Relaxed structures: I-42d CdSiAs2(110) on P-3m1 CaCd2Sb2(0001)

3 cells of CdSiAs2(110) on 7 of CaCd2Sb2(0001), with [1-10] along [1-100]; the film is strained by −0.3% and −3.1% in the plane and +1.1% along its normal. The learned potential PET-MAD placed the film on the substrate, for up to three pairs of terminations. DFT then relaxed up to 6 Å on each side of the interface, with the rest of the substrate held and the rest of the film rigid, and the same atoms of each slab alone.

The interface (66 As, 21 Ca, 75 Cd, 42 Sb and 33 Si atoms), relaxed in r2SCAN+rVV10:
237
Lattice="0 8.0813 0 -16.3302 -4.0407 0 0 0 57.6" pbc="T T F"
Cd -13.999 -2.693 6.654
Cd -11.666 1.348 6.654
Cd -7.001 1.348 6.654
Cd -2.335 1.348 6.654
Cd -9.334 5.389 6.654
Cd -4.668 5.389 6.654
Cd -0.002 5.389 6.654
Sb -11.667 -1.343 7.197
Sb -7.001 -1.343 7.197
Sb -14 2.697 7.197
Sb -9.334 2.697 7.197
Sb -4.668 2.697 7.197
Sb -0.002 2.697 7.197
Sb -2.335 6.738 7.197
Ca -13.997 0 9.162
Ca -9.331 0 9.162
Ca -4.665 0 9.162
Ca 0.001 0 9.162
Ca -11.664 4.041 9.162
Ca -6.998 4.041 9.162
Ca -2.332 4.041 9.162
Sb -13.997 -2.694 10.932
Sb -11.664 1.347 10.932
Sb -6.999 1.347 10.932
Sb -2.333 1.347 10.932
Sb -9.332 5.388 10.932
Sb -4.666 5.388 10.932
Sb 0 5.388 10.932
Cd -11.664 -1.347 11.947
Cd -6.999 -1.347 11.947
Cd -13.997 2.694 11.947
Cd -9.332 2.694 11.947
Cd -4.666 2.694 11.947
Cd 0 2.694 11.947
Cd -2.333 6.734 11.947
Cd -13.997 -2.694 13.91
Cd -11.664 1.347 13.91
Cd -6.999 1.347 13.91
Cd -2.333 1.347 13.91
Cd -9.332 5.388 13.91
Cd -4.666 5.388 13.91
Cd 0 5.388 13.91
Sb -11.664 -1.347 14.925
Sb -6.999 -1.347 14.925
Sb -13.997 2.694 14.925
Sb -9.332 2.694 14.925
Sb -4.666 2.694 14.925
Sb 0 2.694 14.925
Sb -2.333 6.734 14.925
Ca -13.997 0 16.718
Ca -9.332 0 16.718
Ca -4.666 0 16.718
Ca 0 0 16.718
Ca -11.664 4.041 16.718
Ca -6.999 4.041 16.718
Ca -2.333 4.041 16.718
Sb -13.997 -2.694 18.511
Sb -11.664 1.347 18.511
Sb -6.999 1.347 18.511
Sb -2.333 1.347 18.511
Sb -9.332 5.388 18.511
Sb -4.666 5.388 18.511
Sb 0 5.388 18.511
Cd -11.664 -1.347 19.526
Cd -6.999 -1.347 19.526
Cd -13.997 2.694 19.526
Cd -9.332 2.694 19.526
Cd -4.666 2.694 19.526
Cd 0 2.694 19.526
Cd -2.333 6.734 19.526
Cd -13.997 -2.694 21.489
Cd -11.664 1.347 21.489
Cd -6.999 1.347 21.489
Cd -2.333 1.347 21.489
Cd -9.332 5.388 21.489
Cd -4.666 5.388 21.489
Cd 0 5.388 21.489
Sb -7 -1.363 22.461
Sb -16.326 -1.343 22.501
Sb -11.665 -1.334 22.494
Sb -14.011 2.702 22.495
Sb -9.34 2.67 22.475
Sb -4.646 2.682 22.483
Sb -2.336 6.748 22.507
Ca -4.748 0.018 24.278
Ca -14.002 0.108 24.338
Ca -6.999 3.878 24.262
Ca -11.646 3.985 24.267
Ca -2.312 4.042 24.27
Ca -9.261 0.011 24.353
Ca -0.014 0.059 24.358
Sb -9.284 5.327 25.735
Sb -4.753 5.386 25.737
Sb -13.831 -2.635 25.833
Sb -0.334 5.527 26.147
Sb -6.928 1.179 26.349
Sb -11.906 1.468 26.609
Cd -15.858 -1.085 26.816
Sb -1.986 1.274 26.848
Cd -4.377 2.791 26.812
Cd -11.526 -1.454 26.878
Cd -9.187 2.783 26.987
Cd -14.349 2.952 27.019
Cd -7.13 -1.696 27.146
Cd -2.838 6.625 27.383
As -9.945 -0.551 28.976
Si -11.451 1.189 29.25
Cd -6.185 1.185 29.239
Si -0.8 1.18 29.323
As -15.602 3.502 29.265
As -4.862 3.454 29.28
Si -6.176 5.335 29.36
Cd -0.711 5.42 29.424
As -4.599 -0.952 29.466
As -15.798 -0.923 29.485
As -10.139 3.149 29.458
Cd -11.321 -2.606 29.753
As -12.986 1.115 31.086
As -2.126 1.109 31.273
As -7.502 5.212 31.314
Si -14.381 -0.755 31.372
Si -8.856 3.294 31.438
Cd -9.099 -0.809 31.479
Si -3.484 -0.768 31.509
Cd -14.453 3.228 31.549
Cd -3.587 3.244 31.499
As -7.562 1.334 31.561
As -13.038 -2.667 31.664
As -2.146 5.411 31.651
As -15.668 -0.592 33.356
As -4.845 -0.624 33.411
As -10.258 3.415 33.358
Si -6.259 1.219 33.54
Cd -11.773 1.287 33.48
Si -11.666 -2.798 33.578
Cd -0.805 1.3 33.55
Cd -6.245 5.285 33.604
Si -0.793 5.268 33.56
As -10.341 -0.892 33.766
As -15.77 3.124 33.773
As -4.87 3.093 33.754
As -13.003 -2.961 35.501
As -7.559 1.079 35.501
As -2.116 5.12 35.501
Cd -14.422 -0.79 35.665
Si -8.96 -0.78 35.671
Cd -3.535 -0.79 35.665
Si -14.404 3.261 35.671
Cd -8.979 3.251 35.665
Si -3.517 3.261 35.671
As -13.02 1.392 35.85
As -2.134 1.392 35.85
As -7.577 5.433 35.85
As -10.296 -0.624 37.601
As -15.74 3.417 37.601
As -4.853 3.417 37.601
Cd -11.699 -2.805 37.791
Si -11.682 1.242 37.777
Cd -6.255 1.235 37.791
Si -0.795 1.242 37.777
Si -6.239 5.282 37.777
Cd -0.812 5.276 37.791
As -15.729 -0.938 37.95
As -4.842 -0.938 37.95
As -10.285 3.102 37.95
As -13.003 1.079 39.718
As -2.116 1.079 39.718
As -7.559 5.12 39.718
Si -14.404 -0.78 39.887
Cd -8.979 -0.79 39.882
Si -3.517 -0.78 39.887
Cd -14.422 3.251 39.882
Si -8.96 3.261 39.887
Cd -3.535 3.251 39.882
As -13.02 -2.648 40.066
As -7.577 1.392 40.066
As -2.134 5.433 40.066
As -15.74 -0.624 41.817
As -4.853 -0.624 41.817
As -10.296 3.417 41.817
Si -11.682 -2.799 41.993
Cd -11.699 1.235 42.007
Si -6.239 1.242 41.993
Cd -0.812 1.235 42.007
Cd -6.255 5.276 42.007
Si -0.795 5.282 41.993
As -10.285 -0.938 42.166
As -15.729 3.102 42.166
As -4.842 3.102 42.166
As -13.003 -2.961 43.934
As -7.559 1.079 43.934
As -2.116 5.12 43.934
Cd -14.422 -0.79 44.098
Si -8.96 -0.78 44.103
Cd -3.535 -0.79 44.098
Si -14.404 3.261 44.103
Cd -8.979 3.251 44.098
Si -3.517 3.261 44.103
As -13.02 1.392 44.282
As -2.134 1.392 44.282
As -7.577 5.433 44.282
As -10.284 -0.635 46.062
As -15.727 3.406 46.062
As -4.84 3.406 46.062
Cd -11.687 -2.834 46.193
Si -11.662 1.25 46.183
Cd -6.244 1.207 46.193
Si -0.775 1.249 46.183
Cd -0.8 5.247 46.193
Si -6.218 5.29 46.183
As -15.684 -0.947 46.389
As -4.798 -0.947 46.389
As -10.241 3.093 46.389
As -13.034 1.112 48.072
As -2.147 1.112 48.072
As -7.59 5.152 48.072
Si -14.346 -0.811 48.349
Si -3.459 -0.811 48.349
Si -8.903 3.229 48.349
As -12.982 -2.729 48.496
Cd -9.094 -0.822 48.467
As -7.538 1.312 48.496
Cd -14.537 3.219 48.467
Cd -3.651 3.219 48.467
As -2.095 5.353 48.496
Si -11.184 -2.614 49.97
Cd -11.313 1.223 50.005
Cd -0.426 1.223 50.005
Si -5.74 1.426 49.97
Cd -5.87 5.264 50.005
Si -0.297 5.467 49.97
As -15.45 -0.548 50.415
As -4.563 -0.548 50.415
As -10.006 3.493 50.415
As -10.17 -0.894 50.964
As -15.613 3.147 50.964
As -4.726 3.147 50.964

The strained slab of I-42d CdSiAs2(110) alone (66 As, 33 Cd and 33 Si atoms), relaxed in r2SCAN+rVV10:
132
Lattice="0 8.0813 0 -16.3302 -4.0407 0 0 0 35.84" pbc="T T F"
As -10.139 -0.653 6.832
As -15.581 3.387 6.833
As -4.694 3.387 6.833
As -15.441 -1.036 7.387
As -4.554 -1.036 7.388
As -9.998 3.005 7.388
Cd -11.281 -2.788 7.775
Cd -5.837 1.252 7.775
Cd -0.394 5.293 7.775
Si -11.179 1.038 7.861
Si -0.292 1.038 7.862
Si -5.735 5.079 7.862
Cd -9.086 -0.733 9.327
As -12.99 1.159 9.318
As -2.103 1.159 9.318
Cd -14.529 3.308 9.327
Cd -3.642 3.308 9.327
As -7.547 5.2 9.318
Si -14.344 -0.768 9.456
Si -3.457 -0.768 9.456
Si -8.901 3.273 9.455
As -13.012 -2.679 9.715
As -7.568 1.362 9.715
As -2.125 5.403 9.715
As -15.678 -0.624 11.41
As -4.791 -0.624 11.41
As -10.234 3.416 11.41
Si -11.653 -2.82 11.62
Si -6.209 1.221 11.62
Cd -11.677 1.262 11.629
Cd -0.791 1.262 11.629
Cd -6.234 5.302 11.628
Si -0.766 5.261 11.62
As -10.263 -0.938 11.732
As -15.706 3.103 11.732
As -4.82 3.103 11.732
As -12.991 -2.962 13.535
As -7.548 1.078 13.535
As -2.105 5.119 13.535
Cd -14.411 -0.791 13.699
Si -8.949 -0.781 13.704
Cd -3.524 -0.791 13.699
Cd -8.967 3.249 13.699
Si -14.392 3.26 13.704
Si -3.505 3.26 13.704
As -13.009 1.391 13.883
As -2.122 1.391 13.883
As -7.565 5.432 13.883
As -10.285 -0.625 15.634
As -15.728 3.415 15.634
As -4.841 3.415 15.634
Cd -11.687 -2.807 15.824
Si -11.671 1.24 15.811
Cd -6.244 1.234 15.824
Si -0.784 1.24 15.811
Si -6.227 5.281 15.811
Cd -0.8 5.275 15.824
As -15.717 -0.94 15.984
As -4.83 -0.94 15.984
As -10.274 3.101 15.984
As -12.991 1.078 17.751
As -2.105 1.078 17.751
As -7.548 5.119 17.751
Si -14.392 -0.781 17.92
Cd -8.967 -0.791 17.915
Si -3.505 -0.781 17.92
Cd -14.411 3.249 17.915
Cd -3.524 3.249 17.915
Si -8.949 3.26 17.92
As -13.009 -2.65 18.099
As -7.565 1.391 18.099
As -2.122 5.432 18.099
As -15.728 -0.625 19.851
As -4.841 -0.625 19.851
As -10.285 3.415 19.851
Si -11.671 -2.8 20.027
Cd -11.687 1.234 20.04
Si -6.227 1.24 20.027
Cd -0.8 1.234 20.04
Cd -6.244 5.275 20.04
Si -0.784 5.281 20.027
As -10.274 -0.94 20.2
As -15.717 3.101 20.2
As -4.83 3.101 20.2
As -12.991 -2.962 21.967
As -7.548 1.078 21.967
As -2.105 5.119 21.967
Cd -14.411 -0.791 22.131
Si -8.949 -0.781 22.136
Cd -3.524 -0.791 22.131
Cd -8.967 3.249 22.131
Si -14.392 3.26 22.136
Si -3.505 3.26 22.136
As -13.009 1.391 22.315
As -2.122 1.391 22.315
As -7.565 5.432 22.315
As -10.272 -0.636 24.096
As -15.716 3.404 24.096
As -4.829 3.404 24.096
Cd -11.675 -2.835 24.226
Si -11.65 1.248 24.216
Cd -6.232 1.205 24.226
Si -0.763 1.248 24.216
Cd -0.789 5.246 24.226
Si -6.207 5.289 24.216
As -15.673 -0.949 24.422
As -4.786 -0.949 24.422
As -10.229 3.092 24.422
As -13.022 1.11 26.105
As -2.136 1.11 26.105
As -7.579 5.151 26.105
Si -14.335 -0.812 26.383
Si -3.448 -0.812 26.383
Si -8.891 3.228 26.383
As -12.97 -2.73 26.529
Cd -9.082 -0.823 26.5
As -7.527 1.311 26.529
Cd -14.526 3.218 26.5
Cd -3.639 3.218 26.5
As -2.083 5.351 26.529
Si -11.172 -2.615 28.004
Cd -11.302 1.222 28.038
Cd -0.415 1.222 28.038
Si -5.729 1.425 28.004
Cd -5.858 5.263 28.038
Si -0.285 5.466 28.004
As -15.438 -0.549 28.449
As -4.551 -0.549 28.449
As -9.995 3.492 28.449
As -10.158 -0.895 28.998
As -15.601 3.145 28.998
As -4.715 3.145 28.998
